Relaxed structures from a DFT study of N on O's site in amorphous In-Ga-Zn oxide (In:Ga:Zn = 10:1:1)

They can include metastable forms and reference structures, such as a clean host or a free molecule. Learned potentials proposed many of the starting structures, and made any amorphous part.

A periodic cell (Ga6In60NO104Zn6, charge +1), relaxed in r2SCAN:
177
Lattice="13.3499 0 0 0 13.3499 0 0 0 13.3499" pbc="T T T"
O 3.674 3.538 0.077
O 7.438 3.703 0.183
O 10.996 8.587 0.346
O 9.586 5.94 0.463
In 9.89 12.486 0.519
Zn 0.656 0.605 0.637
In 7.608 1.565 0.64
O 0.628 4.106 0.592
O 6.273 9.728 0.706
In 4.03 1.489 0.884
In 2.39 5.125 0.903
O 0.713 9.262 0.928
O 4.029 12.637 1.015
O 1.47 12.268 1.244
In 12.682 7.598 1.317
Zn 13.267 11.128 1.329
O 5.528 5.394 1.481
In 12.462 3.249 1.612
O 8.997 10.836 1.573
In 5.741 11.641 1.594
O 4.244 7.983 1.738
O 7.223 13.127 1.795
O 1.173 6.769 2.13
In 10.161 9.331 2.117
O 13.136 1.378 2.248
O 5.405 2.374 2.217
Ga 9.584 6.156 2.247
In 2.324 8.659 2.159
In 6.86 4.158 2.394
In 6.848 8.792 2.512
O 10.054 13.319 2.467
O 2.775 1.557 2.648
O 8.797 7.847 2.634
O 7.926 2.318 2.684
O 10.809 3.591 2.737
O 11.403 6.318 2.678
O 3.054 4.886 2.899
O 12.013 9.006 3.012
In 2.833 12.507 2.953
In 4.63 6.381 3.155
O 12.732 11.812 3.172
In 8.592 11.994 3.25
O 2.922 10.35 3.278
O 8.517 5.153 3.382
O 6.752 10.682 3.374
In 11.801 0.286 3.509
In 6.383 0.956 3.522
O 0.27 3.905 3.543
O 4.933 12.685 3.51
In 3.995 3.097 3.655
O 6.278 7.377 3.86
In 1.172 1.972 3.97
In 9.491 2.618 3.985
O 5.524 4.565 4.14
In 1.508 5.8 4.053
O 2.929 7.658 4.119
In 11.806 4.772 4.241
Zn 11.73 7.53 4.277
O 9.824 10.592 4.355
In 11.892 10.572 4.544
Ga 3.287 9.334 4.813
O 7.601 13.019 4.8
O 2.154 13.288 4.843
In 8.057 6.695 4.873
O 10.421 0.999 4.994
O 5.288 1.922 5.046
O 13.034 6.243 5.108
In 5.872 11.659 5.144
O 13.035 1.137 5.188
O 2.703 2.61 5.326
O 10.181 6.703 5.399
O 8.063 2.629 5.582
O 10.73 3.686 5.593
O 7.888 8.59 5.687
O 11.996 8.802 5.799
O 4.757 9.925 5.765
Zn 3.806 0.917 5.933
In 6.231 3.619 5.865
O 2.135 5.319 5.967
O 2.173 10.051 6.099
In 8.987 10.28 6.282
O 12.786 11.347 6.299
In 0.75 12.954 6.332
In 8.92 0.447 6.355
O 7.415 5.345 6.457
O 4.621 12.636 6.525
In 11.809 2.083 6.705
Ga 10.833 7.662 6.826
In 0.401 9.363 6.761
In 9.096 3.881 6.925
In 6.258 8.845 6.91
O 7.013 10.876 6.918
In 2.935 3.755 7.08
In 0.415 5.683 7.124
O 4.709 7.472 7.109
O 9.93 11.993 7.064
In 3.579 11.064 7.38
O 13.089 3.623 7.481
O 4.999 4.217 7.495
O 9.913 2.007 7.676
O 1.141 7.623 7.666
O 9.939 8.993 7.682
O 7.534 0.43 7.823
O 12.691 0.409 7.863
O 3.776 1.868 7.924
O 11.967 6.761 7.991
In 5.958 6.044 8.068
O 1.924 12.314 8.065
In 11.612 11.693 8.268
In 3.055 7.746 8.48
O 9.384 5 8.56
O 13.053 9.928 8.611
O 1.998 4.786 8.675
O 7.159 7.951 8.67
In 6.705 12.13 8.663
O 7.313 3.049 8.869
O 2.986 9.783 9.068
In 3.218 0.223 9.227
In 5.261 2.855 9.228
O 4.695 11.863 9.159
In 8.617 1.441 9.39
In 0.449 3.51 9.479
In 10.856 5.856 9.621
In 9.131 9.149 9.581
Ga 13.242 0.665 9.672
O 4.376 6.711 9.691
In 13.026 8.034 9.657
O 1.584 1.499 9.825
In 1.24 10.919 9.791
Ga 8.27 4.393 9.941
O 6.758 5.394 9.929
O 7.772 10.765 9.869
O 10.581 10.758 9.931
O 12.936 12.257 10.086
O 10.196 0.304 10.219
O 12.617 5.125 10.252
O 1.565 7.352 10.336
O 7.25 0.126 10.44
O 12.424 2.125 10.403
O 10.976 7.85 10.399
O 4.491 1.204 10.584
In 6.543 7.365 10.636
Zn 9.084 12.144 10.586
In 2.885 5.596 10.661
O 4.365 3.931 10.845
O 9.108 2.997 10.945
In 4.179 10.573 10.888
O 2.58 12.013 11.037
O 9.415 5.629 11.189
O 0.161 9.619 11.203
O 1.509 4.067 11.303
O 5.612 9.118 11.325
Ga 5.805 0.191 11.543
O 8.334 8.456 11.456
In 11.886 10.953 11.528
In 2.87 2.494 11.583
In 10.911 1.596 11.74
In 7.219 10.324 12.101
O 5.568 11.789 12.078
In 13.041 4.823 12.243
In 9.958 7.434 12.315
In 1.412 8.236 12.317
O 8.94 11.437 12.345
O 5.894 6.554 12.418
O 3.13 9.448 12.476
O 2.885 6.499 12.736
In 9.37 4.161 12.756
O 13.116 6.844 12.756
O 12.41 0.111 12.879
In 5.47 4.582 12.856
O 2.312 1.048 12.967
O 5.808 1.335 12.971
O 11.41 3.458 12.967
Zn 2.649 12.314 12.969
In 4.654 8.092 13.066
O 9.451 1.105 13.182
N 11.954 12.085 13.318

A periodic cell (Ga6In60NO104Zn6, charge +1), relaxed in HSE06:
177
Lattice="13.3499 0 0 0 13.3499 0 0 0 13.3499" pbc="T T T"
O 3.681 3.529 0.069
O 7.44 3.693 0.171
O 11.016 8.549 0.337
O 9.57 5.942 0.458
In 9.904 12.505 0.533
Zn 0.67 0.592 0.637
In 7.615 1.567 0.65
O 0.615 4.104 0.594
O 6.31 9.802 0.763
In 4.045 1.488 0.89
In 2.383 5.103 0.898
O 0.711 9.241 0.936
O 4.051 12.639 1.035
O 1.488 12.261 1.248
In 12.691 7.575 1.335
Zn 13.276 11.13 1.341
O 5.546 5.38 1.466
In 12.462 3.221 1.601
O 9.066 10.872 1.624
O 4.182 7.945 1.663
In 5.764 11.671 1.654
O 7.238 13.151 1.831
In 10.204 9.338 2.068
O 13.146 1.37 2.249
O 5.412 2.375 2.221
Ga 9.578 6.186 2.238
O 1.16 6.765 2.16
In 2.313 8.647 2.169
In 6.872 4.168 2.396
O 10.066 0.004 2.477
In 6.919 8.851 2.529
O 2.792 1.575 2.649
O 8.831 7.891 2.604
O 7.931 2.342 2.69
O 11.394 6.299 2.681
O 10.834 3.54 2.755
O 3.067 4.901 2.88
O 11.994 8.989 3.033
In 2.85 12.497 2.954
In 4.648 6.402 3.103
O 12.684 11.794 3.177
O 2.923 10.341 3.273
In 8.627 12.025 3.284
O 8.503 5.202 3.366
O 6.796 10.716 3.418
In 11.814 0.287 3.514
In 6.391 0.974 3.534
O 0.294 3.887 3.533
O 4.946 12.69 3.526
In 4.006 3.114 3.644
O 6.302 7.394 3.793
In 1.19 1.96 3.97
In 9.5 2.585 3.989
O 5.526 4.585 4.122
In 1.519 5.788 4.051
O 2.963 7.661 4.103
In 11.833 4.737 4.215
Zn 11.704 7.505 4.296
O 9.82 10.643 4.427
In 11.874 10.556 4.559
Ga 3.303 9.335 4.808
O 7.611 13.05 4.815
O 2.122 13.288 4.811
In 8.04 6.708 4.884
O 10.425 0.985 5.007
O 5.305 1.958 5.038
O 13.025 6.211 5.099
O 13.037 1.146 5.186
In 5.891 11.678 5.165
O 2.72 2.617 5.319
O 10.155 6.737 5.426
O 8.071 2.676 5.575
O 10.743 3.684 5.576
O 7.864 8.595 5.698
In 6.241 3.659 5.847
O 12.006 8.795 5.816
O 4.763 9.942 5.765
Zn 3.83 0.946 5.931
O 2.114 5.303 5.961
O 2.183 10.033 6.098
In 8.971 10.276 6.312
O 12.798 11.34 6.292
In 0.743 12.951 6.318
In 8.946 0.428 6.38
O 7.412 5.364 6.459
O 4.598 12.641 6.497
In 11.808 2.084 6.705
Ga 10.83 7.677 6.846
In 0.412 9.359 6.756
In 9.122 3.898 6.899
In 6.244 8.855 6.92
O 7.009 10.88 6.936
In 2.944 3.762 7.071
In 0.405 5.673 7.116
O 4.696 7.488 7.11
O 9.936 11.977 7.102
In 3.575 11.074 7.363
O 13.053 3.629 7.494
O 5.002 4.225 7.481
O 1.142 7.611 7.639
O 9.907 2.012 7.662
O 9.914 8.988 7.71
O 7.562 0.402 7.836
O 12.694 0.406 7.851
O 3.776 1.878 7.929
O 11.963 6.767 8.008
O 1.932 12.323 8.049
In 5.927 6.063 8.077
In 11.625 11.686 8.27
In 3.039 7.749 8.46
O 9.399 4.963 8.563
O 13.067 9.928 8.599
O 1.969 4.751 8.659
O 7.1 7.956 8.673
In 6.717 12.121 8.69
O 7.279 3.029 8.918
O 2.983 9.781 9.049
O 4.697 11.851 9.13
In 3.224 0.221 9.218
In 5.236 2.861 9.224
In 8.604 1.444 9.39
In 0.422 3.501 9.478
In 10.848 5.851 9.623
In 13.003 8.053 9.645
In 9.167 9.191 9.621
Ga 13.257 0.66 9.655
O 4.316 6.689 9.666
O 1.591 1.488 9.817
In 1.257 10.912 9.783
Ga 8.257 4.386 9.928
O 6.772 5.423 9.906
O 7.785 10.766 9.89
O 10.606 10.778 9.962
O 12.959 12.253 10.062
O 10.167 0.325 10.241
O 12.567 5.069 10.276
O 1.503 7.328 10.328
O 7.24 0.124 10.438
O 12.432 2.097 10.408
O 10.976 7.841 10.402
O 4.482 1.198 10.58
In 2.85 5.576 10.637
In 6.579 7.375 10.644
Zn 9.066 12.164 10.642
O 4.342 3.92 10.832
O 9.11 3.01 10.946
In 4.181 10.55 10.864
O 2.589 11.989 11.03
O 9.41 5.638 11.186
O 0.156 9.629 11.19
O 1.494 4.047 11.293
O 5.615 9.101 11.36
Ga 5.795 0.189 11.537
O 8.347 8.463 11.461
In 11.932 10.993 11.523
In 2.867 2.489 11.578
In 10.899 1.613 11.733
O 5.538 11.781 12.024
In 7.187 10.335 12.132
In 13.04 4.814 12.246
In 9.956 7.423 12.312
In 1.372 8.215 12.299
O 5.851 6.522 12.372
O 3.103 9.386 12.393
O 8.878 11.468 12.398
In 9.362 4.172 12.744
O 2.846 6.455 12.712
O 13.121 6.82 12.783
O 12.411 0.105 12.886
In 5.468 4.564 12.861
O 2.337 1.048 12.968
O 5.822 1.304 12.985
O 11.399 3.458 12.973
In 4.573 8.013 13.004
Zn 2.684 12.326 12.967
O 9.451 1.107 13.186
N 11.956 12.102 13.307

A periodic cell (Ga6In60O105Zn6), relaxed in r2SCAN:
177
Lattice="13.3499 0 0 0 13.3499 0 0 0 13.3499" pbc="T T T"
O 3.59 3.524 0.142
O 7.359 3.69 0.133
O 9.479 5.945 0.389
O 11.733 11.189 0.417
In 10.166 12.666 0.475
Zn 0.567 0.498 0.594
In 7.571 1.573 0.624
O 0.351 4.07 0.702
O 6.367 9.796 0.699
In 4.018 1.486 0.924
In 2.2 5.026 0.958
O 0.775 9.164 0.978
In 12.173 2.663 1.09
O 4.024 12.604 1.06
O 1.436 12.224 1.236
In 12.741 7.516 1.359
O 5.641 5.44 1.467
Zn 0.019 10.961 1.511
O 9.023 11.037 1.555
In 5.777 11.675 1.64
O 4.294 8.037 1.736
In 10.39 9.611 1.673
O 7.218 13.197 1.837
O 5.443 2.421 2.22
Ga 9.569 6.313 2.154
O 1.211 6.714 2.185
In 2.379 8.611 2.202
O 9.021 8.091 2.345
O 10.182 0.116 2.444
O 13.265 1.323 2.351
In 6.936 4.193 2.406
In 7.1 8.931 2.503
O 7.985 2.359 2.641
O 10.951 3.375 2.574
O 11.4 6.282 2.575
O 2.885 1.519 2.72
O 3.157 4.929 2.882
O 11.948 8.972 2.918
In 2.846 12.512 2.991
In 4.732 6.425 3.094
In 8.675 12.127 3.243
O 8.559 5.303 3.308
O 2.867 10.348 3.329
O 12.822 11.754 3.286
O 6.819 10.769 3.397
In 6.406 1.009 3.534
O 4.953 12.714 3.543
In 11.924 0.25 3.579
In 4.056 3.15 3.678
O 0.608 3.935 3.706
O 6.412 7.445 3.729
In 9.613 2.514 3.89
In 12.04 4.613 3.884
In 1.243 1.967 3.974
In 1.632 5.807 4.123
O 3.027 7.656 4.134
O 5.611 4.611 4.157
Zn 11.629 7.461 4.224
O 9.851 10.829 4.476
In 11.877 10.506 4.564
Ga 3.314 9.342 4.849
O 7.649 13.096 4.81
In 8.029 6.733 4.894
O 2.176 13.274 4.888
O 10.481 0.946 5.014
O 13 6.209 4.977
O 5.341 1.949 5.078
O 13.095 1.164 5.219
In 5.905 11.727 5.175
O 2.776 2.644 5.353
O 10.887 3.702 5.393
O 10.108 6.759 5.405
O 8.158 2.744 5.472
O 7.895 8.671 5.673
O 12.036 8.749 5.753
O 4.784 9.985 5.758
In 6.298 3.624 5.902
Zn 3.834 0.951 5.971
O 2.143 5.44 6.092
O 2.212 9.94 6.201
In 8.991 10.382 6.32
O 12.775 11.324 6.347
In 8.994 0.466 6.385
In 0.736 12.947 6.361
O 7.409 5.405 6.455
O 4.624 12.656 6.569
In 11.863 2.131 6.693
In 9.269 4.013 6.708
Ga 10.795 7.718 6.8
In 0.371 9.399 6.832
In 6.267 8.912 6.908
In 0.273 5.728 7.002
O 7.021 10.938 6.956
In 2.902 3.785 7.102
O 4.687 7.563 7.123
O 9.919 12.039 7.269
In 3.558 11.082 7.428
O 13.107 3.702 7.488
O 4.972 4.234 7.462
O 9.924 2.113 7.6
O 1.044 7.607 7.741
O 9.966 9.073 7.671
O 7.513 0.468 7.76
O 12.723 0.477 7.836
O 3.751 1.876 7.949
O 11.886 6.75 7.935
In 5.875 6.071 8.006
O 1.91 12.324 8.09
In 11.614 11.695 8.445
O 9.392 4.994 8.453
In 2.993 7.776 8.512
O 7.182 8.071 8.673
O 13.038 9.907 8.7
In 6.698 12.197 8.693
O 7.206 3.058 8.797
O 2.111 4.729 8.793
O 2.929 9.809 9.132
In 3.18 0.232 9.247
In 5.185 2.888 9.245
O 4.69 11.877 9.188
In 8.56 1.481 9.313
In 0.467 3.598 9.496
In 9.054 9.166 9.529
Ga 13.245 0.721 9.636
In 10.837 5.824 9.576
O 4.363 6.744 9.682
In 13.044 7.95 9.683
Ga 8.2 4.402 9.771
O 6.729 5.458 9.815
O 1.585 1.533 9.886
O 7.806 10.861 9.913
In 1.121 10.935 9.954
O 10.168 0.35 10.102
O 10.603 10.643 10.062
O 12.902 12.345 10.114
O 12.376 2.223 10.234
O 12.665 5.293 10.241
O 7.204 0.198 10.414
O 1.615 7.353 10.367
O 10.959 7.816 10.386
O 4.438 1.222 10.608
In 6.46 7.4 10.582
Zn 9.223 12.138 10.586
In 2.901 5.594 10.721
O 9.03 3.02 10.814
O 4.357 3.937 10.923
In 4.173 10.583 10.896
O 9.296 5.623 11.059
O 2.566 12.003 11.086
O 5.644 9.177 11.34
O 0.101 9.536 11.308
O 1.461 4.077 11.391
O 8.282 8.496 11.423
Ga 5.776 0.225 11.536
In 10.856 1.696 11.585
In 2.811 2.479 11.626
In 11.518 10.223 11.901
In 7.296 10.412 12.098
O 5.611 11.816 12.079
In 9.805 7.339 12.214
In 12.986 4.854 12.263
O 9.236 11.355 12.345
O 5.851 6.56 12.367
In 1.473 8.193 12.356
O 3.161 9.44 12.495
In 9.2 4.183 12.639
O 11.229 3.605 12.704
O 2.86 6.423 12.809
O 13.185 6.835 12.81
In 5.374 4.606 12.904
O 2.293 1.016 13.014
O 5.754 1.324 12.994
Zn 2.659 12.301 13.007
O 9.353 1.117 13.051
In 4.739 8.157 13.095
O 12.128 0.896 13.199
O 11.044 8.584 13.321

A periodic cell (Ga6In60NO104Zn6, net moment 1 μB), relaxed in r2SCAN:
177
Lattice="13.3499 0 0 0 13.3499 0 0 0 13.3499" pbc="T T T"
O 3.618 3.516 0.139
O 7.348 3.642 0.113
N 11.815 11.239 0.127
O 11.004 8.528 0.194
In 10.371 12.842 0.236
O 9.425 5.889 0.456
Zn 0.595 0.528 0.589
In 7.601 1.484 0.594
O 0.378 4.101 0.694
O 6.197 9.764 0.706
In 4.022 1.475 0.924
In 12.179 2.705 1.012
In 2.244 5.021 0.979
O 0.784 9.168 0.993
O 3.971 12.601 1.067
O 1.395 12.212 1.218
In 12.772 7.515 1.381
Zn 13.285 10.976 1.442
O 5.692 5.432 1.46
O 4.223 7.938 1.715
O 8.666 10.394 1.651
In 5.662 11.631 1.712
O 7.189 13.105 1.81
In 10.298 9.36 2.015
O 5.435 2.385 2.24
Ga 9.642 6.087 2.234
O 1.226 6.695 2.203
In 2.37 8.612 2.225
O 13.206 1.337 2.295
O 10.215 13.048 2.28
In 6.912 4.106 2.375
O 10.98 3.43 2.511
In 7.175 8.948 2.466
O 7.992 2.275 2.611
O 11.464 6.244 2.619
O 2.857 1.521 2.703
O 9.034 7.786 2.732
O 3.199 4.923 2.893
O 12.029 8.925 3.018
In 2.798 12.51 2.985
In 4.776 6.413 3.087
In 8.604 11.971 3.079
O 2.935 10.355 3.311
O 12.846 11.762 3.283
O 8.631 5.049 3.388
O 6.688 10.725 3.436
In 11.842 0.242 3.488
In 6.435 0.968 3.534
O 4.913 12.743 3.561
In 4.056 3.122 3.695
O 0.702 3.917 3.713
O 6.436 7.464 3.705
In 9.556 2.775 3.869
In 12.151 4.581 3.854
In 1.227 1.919 3.967
O 5.625 4.593 4.142
In 1.698 5.821 4.143
O 3.032 7.672 4.158
Zn 11.647 7.41 4.318
O 9.863 10.707 4.355
In 11.915 10.533 4.593
O 7.686 13.004 4.742
O 10.364 1.028 4.761
In 8.101 6.784 4.82
Ga 3.327 9.359 4.853
O 2.133 13.282 4.868
O 13.057 6.198 4.992
O 13.008 1.158 5.138
O 5.384 1.948 5.08
In 5.9 11.734 5.182
O 2.783 2.611 5.368
O 10.932 3.771 5.376
O 8.185 2.783 5.508
O 10.13 6.744 5.528
O 7.936 8.682 5.702
O 12.027 8.764 5.8
O 4.771 9.995 5.81
In 6.329 3.648 5.893
Zn 3.868 0.969 5.983
O 2.19 5.448 6.113
O 2.185 9.987 6.159
In 9.022 0.53 6.258
In 8.993 10.428 6.262
In 0.703 12.97 6.341
O 7.449 5.45 6.43
O 12.771 11.325 6.389
O 4.639 12.675 6.571
In 11.912 2.222 6.659
In 9.31 4.111 6.707
Ga 10.776 7.795 6.885
In 6.294 8.924 6.913
In 0.384 9.399 6.851
In 0.3 5.765 7
O 7.035 10.952 6.969
In 2.941 3.779 7.101
O 4.742 7.553 7.12
O 9.987 12.072 7.145
In 3.55 11.097 7.412
O 9.97 2.148 7.532
O 13.144 3.778 7.478
O 5.009 4.222 7.463
O 7.588 0.466 7.683
O 1.095 7.609 7.747
O 9.983 9.201 7.736
O 12.847 0.657 7.75
O 3.788 1.869 7.96
In 5.915 6.053 7.995
O 11.896 6.844 8.017
O 1.9 12.321 8.076
O 9.482 5.038 8.486
In 3.057 7.764 8.515
In 11.524 11.534 8.456
O 7.214 8.161 8.715
O 12.988 9.849 8.716
In 6.668 12.268 8.66
O 7.247 3.11 8.758
O 2.189 4.71 8.809
O 2.93 9.804 9.095
In 3.156 0.238 9.249
In 8.581 1.508 9.232
O 4.665 11.902 9.167
In 5.234 2.852 9.251
In 0.51 3.623 9.479
Ga 13.242 0.741 9.557
In 8.931 9.282 9.554
In 10.861 5.923 9.671
O 4.441 6.735 9.669
In 13.164 7.859 9.686
Ga 8.252 4.435 9.757
O 6.81 5.517 9.801
O 1.575 1.539 9.89
In 1.11 10.954 9.887
O 7.756 10.988 9.971
O 12.863 12.349 9.956
O 10.126 0.384 10.133
O 12.375 2.266 10.129
O 12.744 5.389 10.213
O 10.506 10.67 10.199
O 7.063 0.367 10.294
O 1.742 7.319 10.361
O 4.379 1.247 10.631
In 6.457 7.43 10.59
O 11.092 7.895 10.619
In 2.981 5.573 10.72
Zn 9.183 12.197 10.709
O 9.073 3.056 10.771
O 4.431 3.942 10.93
In 4.147 10.592 10.867
O 9.327 5.662 11.116
O 2.522 12.004 11.062
O 0.25 9.469 11.239
O 5.649 9.213 11.316
O 1.487 4.076 11.376
Ga 5.733 0.244 11.52
In 10.878 1.822 11.482
O 8.303 8.593 11.502
In 2.824 2.483 11.632
In 11.639 9.904 11.819
O 5.503 11.851 12.041
In 13.061 4.921 12.247
In 7.207 10.497 12.18
In 9.745 7.351 12.33
O 5.873 6.592 12.38
In 1.562 8.165 12.368
O 3.19 9.462 12.507
O 11.296 3.696 12.633
O 8.778 11.86 12.554
In 9.209 4.13 12.661
O 2.878 6.379 12.799
O 13.218 6.892 12.805
In 5.406 4.618 12.893
O 2.296 1.014 13.012
O 5.764 1.296 13.009
Zn 2.636 12.281 12.99
O 12.164 0.929 13.094
O 9.498 1.433 13.147
In 4.788 8.213 13.124

A periodic cell (Ga6In60NO104Zn6, net moment 1 μB), relaxed in HSE06:
177
Lattice="13.3499 0 0 0 13.3499 0 0 0 13.3499" pbc="T T T"
O 3.625 3.51 0.133
O 7.357 3.652 0.103
N 11.823 11.251 0.105
O 11.002 8.541 0.155
In 10.361 12.829 0.249
O 9.436 5.911 0.434
Zn 0.599 0.538 0.609
In 7.603 1.502 0.608
O 0.379 4.09 0.691
O 6.213 9.785 0.719
In 4.03 1.479 0.933
In 12.177 2.71 1.026
In 2.239 5.003 0.976
O 0.792 9.149 1.003
O 3.989 12.599 1.082
O 1.403 12.22 1.233
O 5.693 5.42 1.449
In 12.785 7.505 1.392
Zn 13.297 10.971 1.454
O 4.193 7.915 1.683
O 8.685 10.421 1.713
In 5.686 11.655 1.732
O 7.203 13.122 1.833
In 10.301 9.35 1.962
O 5.439 2.385 2.246
Ga 9.634 6.106 2.216
O 1.222 6.69 2.223
In 2.367 8.597 2.238
O 13.202 1.344 2.305
O 10.222 13.04 2.281
In 6.911 4.114 2.373
O 10.987 3.411 2.536
In 7.196 8.979 2.483
O 7.987 2.297 2.619
O 11.46 6.238 2.609
O 2.862 1.548 2.702
O 9.039 7.807 2.693
O 3.196 4.924 2.883
O 12.002 8.93 3.003
In 2.809 12.502 2.985
In 4.781 6.419 3.057
In 8.62 11.995 3.116
O 2.928 10.343 3.313
O 12.794 11.753 3.285
O 8.614 5.081 3.365
O 6.681 10.74 3.445
In 11.839 0.249 3.486
In 6.437 0.977 3.54
O 4.917 12.754 3.568
In 4.053 3.125 3.685
O 0.69 3.906 3.742
O 6.451 7.461 3.664
In 9.553 2.765 3.88
In 12.146 4.58 3.857
In 1.227 1.908 3.972
O 5.611 4.608 4.119
In 1.698 5.803 4.139
O 3.047 7.669 4.153
Zn 11.642 7.415 4.305
O 9.85 10.748 4.419
In 11.889 10.536 4.603
O 10.324 1.003 4.737
In 8.089 6.791 4.823
O 7.674 13.016 4.758
O 2.067 13.277 4.816
Ga 3.333 9.357 4.852
O 13.051 6.196 4.982
O 12.979 1.173 5.128
O 5.402 1.982 5.07
In 5.897 11.739 5.185
O 2.799 2.607 5.374
O 10.924 3.774 5.377
O 8.181 2.827 5.505
O 10.12 6.794 5.51
O 7.906 8.681 5.712
O 12.044 8.773 5.8
O 4.769 10 5.816
In 6.33 3.692 5.861
Zn 3.921 1.012 6.015
O 2.17 5.428 6.106
O 2.195 9.981 6.161
In 9.057 0.493 6.28
In 8.97 10.417 6.284
In 0.696 12.978 6.331
O 7.436 5.472 6.428
O 12.782 11.322 6.39
O 4.613 12.672 6.54
In 11.934 2.252 6.664
In 9.314 4.078 6.721
In 0.401 9.393 6.837
Ga 10.788 7.804 6.88
In 6.28 8.934 6.924
In 0.293 5.773 6.983
O 7.025 10.958 6.977
In 2.953 3.785 7.096
O 4.739 7.566 7.149
O 10 12.039 7.17
O 5.018 4.22 7.449
In 3.546 11.107 7.405
O 9.988 2.125 7.516
O 13.1 3.825 7.505
O 7.634 0.444 7.707
O 12.955 0.755 7.728
O 1.104 7.603 7.734
O 9.972 9.19 7.742
O 3.807 1.873 7.975
In 5.894 6.051 7.988
O 11.897 6.848 8.015
O 1.915 12.329 8.066
In 11.525 11.442 8.446
O 9.493 5.013 8.481
In 3.049 7.773 8.531
O 7.187 8.205 8.729
O 13.013 9.826 8.701
In 6.676 12.271 8.677
O 7.235 3.1 8.811
O 2.196 4.648 8.817
O 2.934 9.808 9.092
O 4.666 11.905 9.15
In 3.161 0.244 9.246
In 8.574 1.506 9.262
In 5.225 2.859 9.262
Ga 13.257 0.732 9.544
In 0.494 3.61 9.484
In 8.902 9.287 9.55
In 10.87 5.907 9.657
O 4.414 6.719 9.666
In 13.159 7.862 9.676
Ga 8.252 4.442 9.756
O 6.832 5.556 9.767
O 1.587 1.514 9.913
In 1.118 10.948 9.883
O 12.866 12.331 9.879
O 7.772 11.002 9.97
O 10.105 0.404 10.173
O 12.389 2.236 10.154
O 12.722 5.342 10.231
O 10.52 10.63 10.198
O 7.042 0.372 10.29
O 1.715 7.296 10.348
O 4.37 1.25 10.639
In 6.431 7.437 10.582
O 11.129 7.86 10.615
In 2.962 5.552 10.714
Zn 9.22 12.177 10.72
O 9.082 3.07 10.779
O 4.433 3.943 10.932
In 4.147 10.594 10.858
O 9.336 5.666 11.098
O 2.519 11.979 11.069
O 0.255 9.463 11.229
O 5.66 9.23 11.316
O 1.476 4.053 11.371
Ga 5.726 0.251 11.524
In 10.881 1.825 11.507
O 8.304 8.58 11.482
In 2.818 2.476 11.635
In 11.655 9.897 11.82
O 5.503 11.851 12.016
In 7.204 10.507 12.166
In 13.062 4.912 12.254
In 9.755 7.355 12.297
O 5.824 6.604 12.362
In 1.559 8.134 12.358
O 3.193 9.413 12.462
In 9.207 4.157 12.647
O 8.814 11.789 12.555
O 11.282 3.694 12.656
O 2.82 6.33 12.781
O 13.215 6.877 12.827
In 5.394 4.629 12.892
O 2.312 1.018 13.024
O 5.776 1.274 13.029
Zn 2.641 12.299 13.001
O 12.157 0.946 13.118
O 9.476 1.379 13.138
In 4.812 8.253 13.13
